Relaxed point defects in Nb14S5 (Pnma)

Each is one defect in a periodic cell, named by the atoms that it adds and removes. Nearby atoms may have rearranged, and its site needn't be the most stable one. Unless it was free, the lattice is the bulk crystal's, which may come from another functional.

One interstitial Ni atom (Nb112NiS40), relaxed in r2SCAN with the lattice free:
153
Lattice="0 -6.7899 0 -18.6036 0 -0.0004 18.6032 16.9749 -19.8773" pbc="T T T"
Nb 6.723 12.732 -19.478
Nb 6.723 16.126 -19.478
S 1.803 11.034 -19.208
Nb 3.746 12.732 -19.189
S 1.804 14.429 -19.207
Nb 3.746 16.126 -19.189
Nb 9.911 12.732 -19.001
Nb 9.911 16.126 -19.001
Nb -0.93 11.034 -18.859
Nb -0.929 14.429 -18.86
Nb 13.36 9.336 -18.287
S 5.376 11.034 -18.298
Nb 13.36 12.732 -18.287
S 5.377 14.429 -18.297
S 15.291 11.034 -18.119
S 15.294 14.429 -18.115
Nb 0.952 9.337 -17.59
Nb 0.952 12.731 -17.59
Nb 7.993 11.034 -17.472
Nb 7.993 14.429 -17.473
Nb 11.193 11.034 -17.191
Nb 11.193 14.429 -17.193
Nb 3.166 7.639 -16.868
Nb 3.163 11.034 -16.868
Nb -2.209 9.345 -16.581
Nb -2.209 12.723 -16.581
Nb 5.549 9.339 -16.354
S 9.561 9.337 -16.355
Nb 5.549 12.729 -16.354
S 9.561 12.731 -16.355
Nb 14.051 7.639 -15.848
Nb 14.05 11.034 -15.847
Nb 0.147 7.639 -15.381
Nb 0.142 11.034 -15.384
S 7.024 7.639 -15.143
Nb 11.909 9.337 -15.083
S 7.029 11.034 -15.144
Nb 11.909 12.731 -15.083
Nb 2.604 5.941 -14.756
Nb 2.604 9.337 -14.756
S -2.253 7.639 -14.712
S -2.258 11.034 -14.7
Nb 9.423 7.639 -14.463
Nb 9.427 11.034 -14.461
Nb 4.738 7.639 -13.995
Nb 4.734 11.034 -13.996
Nb -3.74 5.937 -13.502
S 0.261 5.939 -13.478
Nb -3.74 9.341 -13.502
S 0.261 9.339 -13.478
Nb 7.072 5.934 -13.258
Nb 7.072 9.344 -13.258
Nb -6.124 7.639 -12.994
Nb -6.125 11.034 -12.969
Nb 1.887 4.244 -12.636
Nb 1.891 7.639 -12.638
Nb -1.313 7.639 -12.363
Nb -1.321 4.244 -12.346
Nb 10.241 5.985 -12.275
Nb 10.241 9.293 -12.275
S 5.971 4.244 -11.714
S 5.975 7.639 -11.716
S -3.834 7.639 -11.605
S -3.927 4.244 -11.548
Nb 4.05 5.943 -11.543
Nb 4.05 9.335 -11.543
Nb 8.356 4.244 -10.985
Nb 8.35 7.639 -10.967
Nb 0.609 2.545 -10.824
S -7.621 4.244 -10.79
Nb 0.609 5.943 -10.824
Nb -5.497 2.435 -10.686
Nb -5.497 6.053 -10.686
S -7.502 7.639 -10.618
Nb -2.568 2.552 -10.326
Nb -2.568 5.936 -10.326
Nb 2.574 4.244 -9.548
Nb 2.576 7.639 -9.544
S 7.478 2.548 -9.274
Nb 5.529 4.244 -9.258
S 7.478 5.94 -9.274
Nb 5.542 7.639 -9.251
Ni -6.515 4.244 -9.059
Nb -0.605 7.639 -9.053
Nb -0.602 4.244 -9.048
Nb -8.46 2.473 -8.915
Nb -8.46 6.015 -8.915
Nb -4.011 0.849 -8.347
S 3.912 2.546 -8.349
Nb -3.998 4.244 -8.268
S 3.912 5.942 -8.349
S -5.95 2.432 -8.12
S -5.95 6.056 -8.12
Nb -10.307 0.849 -7.63
Nb -10.294 4.244 -7.648
Nb 1.319 2.547 -7.527
Nb 1.319 5.941 -7.527
Nb -1.871 2.549 -7.229
Nb -1.871 5.939 -7.229
Nb 6.112 -0.852 -6.919
Nb 6.112 2.55 -6.919
Nb -7.135 0.849 -6.617
Nb -7.135 4.244 -6.547
S -0.249 0.849 -6.391
Nb 3.741 0.849 -6.406
S -0.243 4.244 -6.389
Nb 3.739 4.244 -6.404
Nb -4.739 -0.852 -5.869
Nb -4.739 2.55 -5.869
Nb -9.446 -0.855 -5.441
Nb -9.446 2.553 -5.441
S 2.268 -0.848 -5.187
S 2.268 2.546 -5.187
Nb -2.598 0.849 -5.119
Nb -2.591 4.244 -5.11
Nb -11.917 -2.546 -4.806
Nb -11.923 0.849 -4.806
S -7.041 -0.846 -4.724
S -7.041 2.544 -4.724
Nb -0.13 -0.849 -4.486
Nb -0.13 2.547 -4.486
Nb -14.049 -0.848 -4.044
Nb -14.049 2.546 -4.044
S -9.571 -2.546 -3.528
Nb -5.557 -2.546 -3.51
S -9.572 0.849 -3.533
Nb -5.553 0.849 -3.526
Nb 2.216 -2.546 -3.31
Nb 2.216 0.849 -3.309
Nb -3.165 -0.848 -3.005
Nb -3.165 2.546 -3.005
Nb -11.204 -4.244 -2.694
Nb -11.204 -0.848 -2.694
Nb -8.005 -4.245 -2.4
Nb -8.005 -0.847 -2.4
Nb -0.949 -2.546 -2.281
Nb -0.949 0.849 -2.284
S -15.292 -4.244 -1.766
S -15.292 -0.848 -1.766
S -5.382 -4.245 -1.578
Nb -13.365 -2.546 -1.593
S -5.382 -0.847 -1.578
Nb -13.364 0.849 -1.593
Nb 0.933 -4.243 -1.023
Nb 0.933 -0.849 -1.023
Nb -9.923 -5.941 -0.881
Nb -9.924 -2.546 -0.881
Nb -3.749 -5.941 -0.691
S -1.806 -4.244 -0.67
Nb -3.751 -2.546 -0.692
S -1.806 -0.848 -0.67
Nb -6.732 -5.941 -0.4
Nb -6.731 -2.546 -0.399

One interstitial O atom (Nb112OS40), relaxed in r2SCAN with the lattice free:
153
Lattice="0 -6.769 0 -18.6124 0 0.0141 18.6275 16.9226 -19.8964" pbc="T T T"
Nb 6.754 12.684 -19.453
Nb 6.754 16.085 -19.453
S 1.788 11 -19.21
Nb 3.726 12.683 -19.175
S 1.791 14.384 -19.198
Nb 3.726 16.086 -19.175
Nb 9.938 12.69 -19.015
Nb 9.938 16.079 -19.015
Nb -0.941 11 -18.858
Nb 17.665 14.384 -18.87
Nb 13.369 9.31 -18.305
S 5.363 11 -18.302
Nb 13.369 12.69 -18.305
S 5.374 14.384 -18.291
S 15.296 11 -18.127
S 15.293 14.384 -18.125
Nb 0.93 9.309 -17.584
Nb 0.93 12.691 -17.584
Nb 8.024 11 -17.485
Nb 8.03 14.384 -17.473
Nb 11.21 11 -17.203
Nb 11.217 14.384 -17.2
Nb 3.15 7.615 -16.863
Nb 3.155 11 -16.856
Nb -2.228 9.306 -16.563
Nb -2.228 12.694 -16.563
Nb 5.556 9.307 -16.364
S 9.588 9.306 -16.353
Nb 5.556 12.693 -16.364
S 9.588 12.694 -16.353
Nb 14.053 7.615 -15.843
Nb 14.056 11 -15.843
Nb 0.127 7.615 -15.383
Nb 0.134 11 -15.379
S 7.045 7.615 -15.157
S 7.045 11 -15.158
Nb 11.922 9.307 -15.078
Nb 11.922 12.693 -15.078
Nb 2.602 5.923 -14.755
Nb 2.602 9.308 -14.755
S -2.266 7.615 -14.68
S -2.262 11 -14.682
Nb 9.447 11 -14.453
Nb 9.447 7.615 -14.447
Nb 4.743 7.615 -14.011
Nb 4.748 11 -14.003
Nb -3.743 5.923 -13.473
S 0.26 5.924 -13.475
Nb -3.743 9.308 -13.473
S 0.26 9.307 -13.475
Nb 7.089 5.924 -13.278
Nb 7.089 9.307 -13.278
Nb -6.129 7.615 -12.952
Nb -6.13 11 -12.951
Nb 1.892 4.231 -12.64
Nb 1.894 7.615 -12.642
Nb -1.304 4.231 -12.346
Nb 10.267 5.923 -12.251
Nb -1.306 7.615 -12.348
Nb 10.267 9.308 -12.251
S 5.994 4.231 -11.738
S 5.991 7.615 -11.741
Nb 4.064 5.92 -11.559
Nb 4.064 9.31 -11.559
S -3.915 4.231 -11.526
S -3.91 7.615 -11.528
Nb 8.374 4.231 -11.002
Nb 8.372 7.615 -10.996
Nb 0.611 2.539 -10.822
Nb 0.611 5.923 -10.822
Nb -5.543 2.535 -10.628
S -7.485 4.231 -10.621
Nb -5.543 5.927 -10.628
S -7.491 7.615 -10.624
Nb -2.572 2.538 -10.332
Nb -2.572 5.923 -10.332
Nb 2.57 4.231 -9.557
Nb 2.568 7.615 -9.562
S 7.504 2.538 -9.311
Nb 5.551 4.231 -9.29
S 7.504 5.924 -9.311
Nb 5.552 7.615 -9.291
Nb -0.613 4.231 -9.054
Nb -0.611 7.615 -9.055
Nb -8.356 2.537 -8.936
Nb -8.356 5.925 -8.936
S 3.916 2.532 -8.396
S 3.916 5.93 -8.396
Nb -4.056 0.846 -8.336
Nb -4.059 4.231 -8.333
S -5.988 2.539 -8.172
S -5.988 5.923 -8.172
Nb -10.242 0.846 -7.673
Nb -10.23 4.231 -7.7
Nb 1.32 2.541 -7.529
Nb 1.32 5.921 -7.529
Nb -1.886 2.538 -7.239
Nb -1.886 5.924 -7.239
Nb 6.143 2.529 -6.99
Nb 6.143 5.932 -6.99
Nb -7.082 0.846 -6.63
Nb -7.079 4.231 -6.624
Nb 3.769 4.231 -6.471
S -0.25 0.846 -6.399
Nb 3.748 0.846 -6.447
S -0.251 4.231 -6.4
Nb -4.744 -0.844 -5.888
Nb -4.744 2.537 -5.888
Nb -9.436 -0.835 -5.468
Nb -9.436 2.528 -5.468
S 2.291 -0.846 -5.194
S 2.291 2.539 -5.194
Nb -2.601 0.846 -5.124
Nb -2.608 4.231 -5.125
Nb -11.797 4.231 -4.998
Nb -11.951 0.846 -4.833
S -7.043 -0.847 -4.739
S -7.043 2.54 -4.739
Nb -0.124 -0.845 -4.488
Nb -0.124 2.538 -4.488
Nb -14.056 -0.888 -4.041
Nb -14.056 2.581 -4.041
S -9.572 -2.538 -3.546
Nb -5.57 -2.538 -3.541
S -9.609 0.846 -3.541
Nb -5.564 0.846 -3.541
Nb 2.133 -2.538 -3.307
Nb 2.204 0.846 -3.313
O -12.896 -2.538 -3.173
Nb -3.178 -0.845 -3.014
Nb -3.178 2.538 -3.014
Nb -11.258 -4.217 -2.716
Nb -11.258 -0.859 -2.716
Nb -8.044 -4.242 -2.416
Nb -8.044 -0.834 -2.416
Nb -0.981 -2.538 -2.285
Nb -0.969 0.846 -2.284
S -15.318 -4.23 -1.76
S -15.318 -0.847 -1.76
S -5.397 -4.23 -1.592
S -5.397 -0.846 -1.592
Nb -13.382 0.846 -1.554
Nb -13.352 -2.538 -1.169
Nb 0.903 -4.229 -1.021
Nb 0.903 -0.847 -1.021
Nb -9.943 -5.923 -0.894
Nb -9.927 -2.538 -0.873
Nb -3.765 -5.923 -0.687
S -1.829 -4.23 -0.667
Nb -3.774 -2.538 -0.684
S -1.829 -0.846 -0.667
Nb -6.745 -5.923 -0.407
Nb -6.748 -2.538 -0.41

One interstitial N atom (NNb112S40), relaxed in r2SCAN with the lattice free:
153
Lattice="0 -6.7703 0 -18.6415 0 -0.0163 18.624 16.9259 -19.8325" pbc="T T T"
Nb 6.663 12.695 -19.479
Nb 6.692 16.08 -19.471
S 1.807 11.003 -19.196
Nb 3.74 12.695 -19.178
S 1.807 14.387 -19.196
Nb 3.738 16.08 -19.18
Nb 9.654 12.695 -18.997
Nb 9.893 16.08 -18.994
Nb -0.903 11.002 -18.865
Nb -0.903 14.388 -18.865
N 11.714 12.695 -18.694
S 5.37 10.999 -18.252
S 5.37 14.391 -18.252
Nb 13.432 9.31 -18.217
S 15.402 10.955 -18.065
Nb 13.645 12.695 -18.141
S 15.402 14.434 -18.065
Nb 0.958 9.31 -17.576
Nb 0.961 12.695 -17.575
Nb 7.981 10.975 -17.436
Nb 7.981 14.415 -17.436
Nb 11.21 11.052 -17.217
Nb 11.21 14.337 -17.217
Nb 3.166 7.619 -16.841
Nb 3.166 11 -16.841
Nb -2.192 9.309 -16.513
Nb -2.18 12.695 -16.527
Nb 5.551 9.31 -16.305
S 9.602 9.31 -16.343
Nb 5.559 12.695 -16.31
S 9.54 12.695 -16.303
Nb 14.081 7.622 -15.795
Nb 14.081 10.997 -15.795
Nb 0.148 7.618 -15.357
Nb 0.148 11.001 -15.357
S 7.048 7.618 -15.102
Nb 11.934 9.31 -15.057
S 7.048 11.001 -15.102
Nb 11.93 12.695 -15.036
Nb 2.61 5.924 -14.731
S -2.257 7.612 -14.658
Nb 2.61 9.309 -14.728
S -2.257 11.007 -14.658
Nb 9.467 7.626 -14.436
Nb 9.467 10.993 -14.436
Nb 4.748 7.618 -13.965
Nb 4.748 11.001 -13.965
Nb -3.76 5.924 -13.46
S 0.265 5.924 -13.455
Nb -3.753 9.309 -13.463
S 0.262 9.309 -13.453
Nb 7.092 5.924 -13.233
Nb 7.096 9.309 -13.231
Nb -6.15 7.619 -12.949
Nb -6.15 11 -12.949
Nb 1.895 4.232 -12.615
Nb 1.895 7.617 -12.615
Nb -1.307 4.232 -12.332
Nb -1.307 7.616 -12.332
Nb 10.269 5.924 -12.218
Nb 10.272 9.309 -12.216
S 5.999 4.23 -11.693
S 5.999 7.618 -11.693
S -3.934 4.231 -11.516
Nb 4.065 5.924 -11.518
S -3.934 7.617 -11.516
Nb 4.064 9.309 -11.517
Nb 8.382 4.232 -10.95
Nb 8.382 7.616 -10.95
Nb 0.608 2.539 -10.806
Nb 0.607 5.924 -10.805
Nb -5.574 2.539 -10.631
S -7.517 4.233 -10.616
Nb -5.574 5.924 -10.627
S -7.517 7.616 -10.616
Nb -2.588 2.539 -10.329
Nb -2.591 5.924 -10.326
Nb 2.567 4.233 -9.53
Nb 2.567 7.616 -9.53
S 7.508 2.539 -9.264
S 7.506 5.924 -9.263
Nb 5.558 4.231 -9.245
Nb 5.558 7.617 -9.245
Nb -0.632 4.232 -9.05
Nb -0.632 7.617 -9.05
Nb -8.384 2.539 -8.927
Nb -8.382 5.924 -8.922
S 3.919 2.539 -8.361
S 3.923 5.924 -8.36
Nb -4.081 0.846 -8.334
Nb -4.081 4.232 -8.334
S -6.009 2.539 -8.169
S -6.006 5.924 -8.172
Nb -10.27 0.848 -7.669
Nb -10.27 4.231 -7.669
Nb 1.283 2.539 -7.53
Nb 1.282 5.924 -7.53
Nb -1.916 2.539 -7.236
Nb -1.917 5.924 -7.234
Nb 6.14 -0.846 -6.933
Nb 6.143 2.539 -6.936
Nb -7.093 0.84 -6.621
Nb -7.093 4.238 -6.621
S -0.283 0.847 -6.4
Nb 3.74 0.846 -6.418
S -0.283 4.232 -6.4
Nb 3.74 4.232 -6.418
Nb -4.768 -0.846 -5.882
Nb -4.767 2.539 -5.881
Nb -9.464 -0.846 -5.47
Nb -9.454 2.539 -5.473
S 2.254 -0.846 -5.21
S 2.255 2.539 -5.209
Nb -2.63 0.844 -5.117
Nb -2.63 4.235 -5.117
Nb -11.945 -2.54 -4.853
Nb -11.945 0.848 -4.853
S -7.072 -0.846 -4.733
S -7.057 2.539 -4.738
Nb -0.145 -0.846 -4.499
Nb -0.143 2.539 -4.501
Nb -14.086 -0.846 -4.084
Nb -14.087 2.539 -4.09
S -9.605 -2.54 -3.58
S -9.605 0.848 -3.58
Nb -5.589 -2.518 -3.501
Nb -5.589 0.826 -3.501
Nb 2.216 -2.537 -3.329
Nb 2.216 0.845 -3.329
Nb -3.198 -0.846 -2.998
Nb -3.17 2.539 -3.014
Nb -11.249 -4.231 -2.745
Nb -11.242 -0.846 -2.746
Nb -8.089 -4.231 -2.431
Nb -8.051 -0.846 -2.426
Nb -0.953 -2.537 -2.305
Nb -0.953 0.845 -2.305
S -15.328 -4.231 -1.804
S -15.333 -0.846 -1.801
Nb -13.414 -2.536 -1.654
Nb -13.414 0.844 -1.654
S -5.381 -4.231 -1.635
S -5.416 -0.846 -1.512
Nb 0.94 -4.231 -1.043
Nb 0.936 -0.846 -1.036
Nb -9.987 -5.947 -0.94
Nb -9.987 -2.516 -0.94
Nb -3.751 -5.9 -0.67
S -1.792 -4.231 -0.686
Nb -3.751 -2.562 -0.67
S -1.804 -0.846 -0.694
Nb -6.753 -5.859 -0.354
Nb -6.753 -2.604 -0.354

One interstitial P atom (Nb112PS40), relaxed in r2SCAN with the lattice free:
153
Lattice="0 -6.7758 0 -18.6581 0 0.0075 18.6662 16.9396 -19.9293" pbc="T T T"
Nb 6.772 12.68 -19.439
Nb 6.772 16.118 -19.439
S 1.757 11.011 -19.23
Nb 3.705 12.672 -19.174
S 1.779 14.399 -19.223
Nb 3.705 16.126 -19.174
Nb 9.972 12.706 -19.037
Nb 9.972 16.092 -19.037
Nb -0.954 11.011 -18.886
Nb -0.962 14.399 -18.88
Nb 13.399 9.318 -18.322
S 5.36 11.011 -18.306
Nb 13.399 12.704 -18.322
S 5.38 14.399 -18.279
S 15.325 11.011 -18.147
S 15.323 14.399 -18.147
Nb 0.908 9.314 -17.605
Nb 0.908 12.708 -17.605
Nb 8.06 11.011 -17.499
Nb 8.066 14.399 -17.484
Nb 11.242 11.011 -17.217
Nb 11.248 14.399 -17.214
Nb 3.135 7.623 -16.877
Nb 3.14 11.011 -16.866
Nb -2.245 9.314 -16.59
Nb -2.245 12.708 -16.59
Nb 5.56 9.318 -16.374
S 9.616 9.316 -16.37
Nb 5.56 12.704 -16.374
S 9.616 12.706 -16.37
Nb 14.084 7.623 -15.862
Nb 14.086 11.011 -15.863
Nb 0.115 7.623 -15.4
Nb 0.118 11.011 -15.397
S 7.059 7.623 -15.182
S 7.058 11.011 -15.183
Nb 11.948 9.317 -15.095
Nb 11.948 12.705 -15.095
Nb 2.597 5.93 -14.778
Nb 2.597 9.316 -14.778
S -2.28 7.623 -14.705
S -2.278 11.011 -14.707
Nb 9.464 7.623 -14.461
Nb 9.461 11.011 -14.466
Nb 4.746 7.623 -14.034
Nb 4.75 11.011 -14.026
Nb -3.758 5.93 -13.496
S 0.251 5.929 -13.499
Nb -3.758 9.317 -13.496
S 0.251 9.318 -13.499
Nb 7.099 5.929 -13.306
Nb 7.099 9.317 -13.306
Nb -6.143 7.623 -12.976
Nb -6.147 11.011 -12.977
Nb 1.888 4.235 -12.668
Nb 1.888 7.623 -12.669
Nb -1.316 4.235 -12.372
Nb -1.317 7.623 -12.374
Nb 10.29 5.929 -12.276
Nb 10.29 9.317 -12.276
S 6 4.235 -11.769
S 6.001 7.623 -11.773
S -3.929 4.235 -11.551
Nb 4.059 5.929 -11.579
Nb 4.059 9.317 -11.579
S -3.924 7.623 -11.549
Nb 8.384 4.235 -11.036
Nb 8.388 7.623 -11.034
Nb 0.597 2.542 -10.853
Nb 0.597 5.928 -10.853
Nb -5.558 2.539 -10.653
S -7.502 4.235 -10.654
Nb -5.558 5.932 -10.653
S -7.504 7.623 -10.658
Nb -2.586 2.541 -10.355
Nb -2.586 5.929 -10.355
Nb 2.552 4.235 -9.591
Nb 2.551 7.623 -9.6
S 7.518 2.538 -9.35
S 7.518 5.933 -9.35
Nb 5.564 4.235 -9.319
Nb 5.55 7.623 -9.328
Nb -0.628 4.235 -9.079
Nb -0.628 7.623 -9.083
Nb -8.364 2.535 -8.972
Nb -8.364 5.936 -8.972
S 3.907 2.541 -8.453
S 3.907 5.929 -8.453
Nb -4.067 0.847 -8.363
Nb -4.073 4.235 -8.35
S -6.002 2.541 -8.193
S -6.002 5.929 -8.193
Nb -10.236 4.235 -7.764
Nb -10.247 0.847 -7.725
Nb 1.302 2.54 -7.562
Nb 1.302 5.931 -7.562
Nb -1.902 2.54 -7.262
Nb -1.902 5.931 -7.262
Nb 6.149 2.511 -7.062
Nb 6.149 5.959 -7.062
Nb -7.081 0.847 -6.64
Nb -7.088 4.235 -6.637
Nb 3.741 0.847 -6.523
Nb 3.759 4.235 -6.524
S -0.268 0.847 -6.424
S -0.269 4.235 -6.426
Nb -4.744 -0.846 -5.903
Nb -4.744 2.54 -5.903
Nb -9.413 -0.821 -5.506
Nb -9.413 2.516 -5.506
S 2.26 -0.846 -5.221
S 2.26 2.54 -5.221
Nb -11.71 4.235 -5.17
Nb -2.612 0.847 -5.134
Nb -2.614 4.235 -5.135
Nb -11.936 0.847 -4.885
S -7.029 -0.851 -4.748
S -7.029 2.545 -4.748
Nb -0.151 -0.849 -4.502
Nb -0.151 2.544 -4.502
Nb -14.143 -0.764 -4.135
Nb -14.143 2.458 -4.135
S -9.54 -2.541 -3.551
S -9.583 0.847 -3.572
Nb -5.564 -2.541 -3.545
Nb -5.564 0.847 -3.547
Nb 2.118 -2.541 -3.323
Nb 2.094 0.847 -3.292
P -12.901 -2.541 -3.193
Nb -3.185 -0.847 -3.016
Nb -3.185 2.542 -3.016
Nb -11.216 -4.238 -2.694
Nb -11.216 -0.844 -2.694
Nb -8.02 -4.236 -2.413
Nb -8.02 -0.846 -2.413
Nb -0.99 -2.541 -2.282
Nb -0.992 0.847 -2.278
S -15.396 -4.254 -1.77
S -15.396 -0.827 -1.77
S -5.399 -4.235 -1.594
S -5.399 -0.846 -1.594
Nb -13.398 0.847 -1.549
Nb 0.882 -4.234 -1.007
Nb -13.476 -2.541 -0.996
Nb 0.882 -0.847 -1.007
Nb -9.931 -5.929 -0.862
Nb -9.94 -2.541 -0.851
Nb -3.775 -5.929 -0.679
S -1.838 -4.233 -0.661
Nb -3.782 -2.541 -0.679
S -1.838 -0.848 -0.661
Nb -6.746 -5.929 -0.396
Nb -6.751 -2.541 -0.4

One interstitial Cl atom (ClNb112S40), relaxed in r2SCAN with the lattice free:
153
Lattice="0 -6.7767 0 -18.6481 0 -0.0145 18.6325 16.9419 -19.9111" pbc="T T T"
Nb 6.783 12.675 -19.388
Nb 6.783 16.127 -19.388
S 1.76 11.013 -19.258
Nb 3.709 12.699 -19.191
S 1.772 14.401 -19.245
Nb 3.709 16.103 -19.191
Nb 9.959 12.707 -19.02
Nb 9.959 16.094 -19.02
Nb -0.964 11.013 -18.901
Nb -0.974 14.401 -18.897
Nb 13.38 9.321 -18.314
S 5.327 11.013 -18.295
Nb 13.38 12.704 -18.314
S 5.385 14.401 -18.218
S 15.304 11.013 -18.143
S 15.302 14.401 -18.142
Nb 0.902 9.317 -17.629
Nb 0.902 12.708 -17.629
Nb 8.064 11.013 -17.474
Nb 8.054 14.401 -17.446
Nb 11.229 11.013 -17.209
Nb 11.238 14.401 -17.202
Nb 3.125 7.624 -16.878
Nb 3.128 11.013 -16.881
Nb -2.25 9.315 -16.609
Nb -2.25 12.71 -16.609
S 9.613 9.316 -16.351
S 9.613 12.709 -16.351
Nb 5.548 9.33 -16.341
Nb 5.548 12.695 -16.341
Nb 14.067 7.624 -15.854
Nb 14.07 11.013 -15.853
Nb 0.105 7.624 -15.417
Nb 0.108 11.013 -15.416
S 7.05 7.624 -15.15
S 7.053 11.013 -15.162
Nb 11.936 9.319 -15.08
Nb 11.936 12.706 -15.08
Nb 2.582 5.93 -14.785
Nb 2.582 9.319 -14.785
S -2.29 7.624 -14.722
S -2.287 11.013 -14.723
Nb 9.455 11.013 -14.451
Nb 9.456 7.624 -14.447
Nb 4.732 7.624 -14.025
Nb 4.737 11.013 -14.012
Nb -3.766 5.932 -13.514
S 0.238 5.93 -13.513
Nb -3.766 9.316 -13.514
S 0.238 9.318 -13.513
Nb 7.087 5.926 -13.282
Nb 7.087 9.322 -13.282
Nb -6.154 7.624 -12.985
Nb -6.157 11.013 -12.986
Nb 1.87 4.236 -12.677
Nb 1.873 7.624 -12.676
Nb -1.331 4.236 -12.385
Nb -1.332 7.624 -12.389
Nb 10.272 5.929 -12.257
Nb 10.272 9.319 -12.257
S 5.987 7.624 -11.757
S 5.99 4.236 -11.748
S -3.943 4.236 -11.568
Nb 4.049 5.926 -11.586
S -3.938 7.624 -11.564
Nb 4.049 9.322 -11.586
Nb 8.37 4.236 -11.011
Nb 8.37 7.624 -11.009
Nb 0.584 2.542 -10.862
Nb 0.584 5.93 -10.862
Nb -5.571 2.538 -10.662
S -7.514 4.236 -10.656
Nb -5.571 5.934 -10.662
S -7.519 7.624 -10.659
Nb -2.602 2.541 -10.371
Nb -2.602 5.93 -10.371
Nb 2.54 4.236 -9.6
Nb 2.543 7.624 -9.608
S 7.504 2.539 -9.322
Nb 5.547 4.236 -9.303
S 7.504 5.932 -9.322
Nb 5.546 7.624 -9.312
Nb -0.646 4.236 -9.095
Nb -0.643 7.624 -9.098
Nb -8.38 2.539 -8.972
Nb -8.38 5.933 -8.972
S 3.897 2.54 -8.453
S 3.897 5.932 -8.453
Nb -4.081 0.847 -8.377
Nb -4.089 4.236 -8.358
S -6.015 2.541 -8.202
S -6.015 5.931 -8.202
Nb -10.265 0.847 -7.718
Nb -10.255 4.236 -7.746
Nb 1.286 2.542 -7.576
Nb 1.286 5.929 -7.576
Nb -1.919 2.54 -7.277
Nb -1.919 5.931 -7.277
Nb 6.137 2.528 -7.02
Nb 6.137 5.943 -7.02
Nb -7.103 0.847 -6.653
Nb -7.103 4.236 -6.648
Nb 3.72 0.847 -6.542
Nb 3.729 4.236 -6.532
S -0.287 0.847 -6.442
S -0.287 4.236 -6.441
Nb -4.762 -0.845 -5.916
Nb -4.762 2.539 -5.916
Nb -9.443 -0.83 -5.5
Nb -9.443 2.525 -5.5
S 2.232 -0.852 -5.245
Nb -2.63 0.847 -5.15
S 2.232 2.547 -5.245
Nb -11.777 4.236 -5.084
Nb -2.63 4.236 -5.149
Nb -11.941 0.847 -4.879
S -7.051 -0.85 -4.76
S -7.051 2.545 -4.76
Nb -0.167 -0.844 -4.522
Nb -0.167 2.538 -4.522
Nb -14.183 -0.706 -4.17
Nb -14.183 2.4 -4.17
S -9.588 -2.541 -3.553
Nb -5.579 -2.541 -3.562
S -9.593 0.847 -3.57
Nb -5.574 0.847 -3.561
Nb 2.077 -2.541 -3.352
Nb 2.093 0.847 -3.332
Cl -13.126 -2.541 -3.175
Nb -3.191 -0.847 -3.031
Nb -3.191 2.541 -3.031
Nb -11.238 -4.261 -2.692
Nb -11.238 -0.821 -2.692
Nb -8.034 -4.239 -2.426
Nb -8.034 -0.843 -2.426
Nb -0.996 -2.541 -2.291
Nb -0.997 0.847 -2.293
S -15.36 -4.234 -1.825
S -15.36 -0.848 -1.825
S -5.4 -4.234 -1.611
S -5.4 -0.848 -1.611
Nb -13.353 0.847 -1.512
Nb 0.895 -4.235 -1.037
Nb 0.895 -0.847 -1.037
Nb -9.927 -5.929 -0.884
Nb -13.321 -2.541 -0.905
Nb -9.923 -2.541 -0.859
Nb -3.768 -5.929 -0.693
S -1.831 -4.233 -0.672
Nb -3.783 -2.541 -0.691
S -1.831 -0.849 -0.672
Nb -6.735 -5.929 -0.409
Nb -6.745 -2.541 -0.412
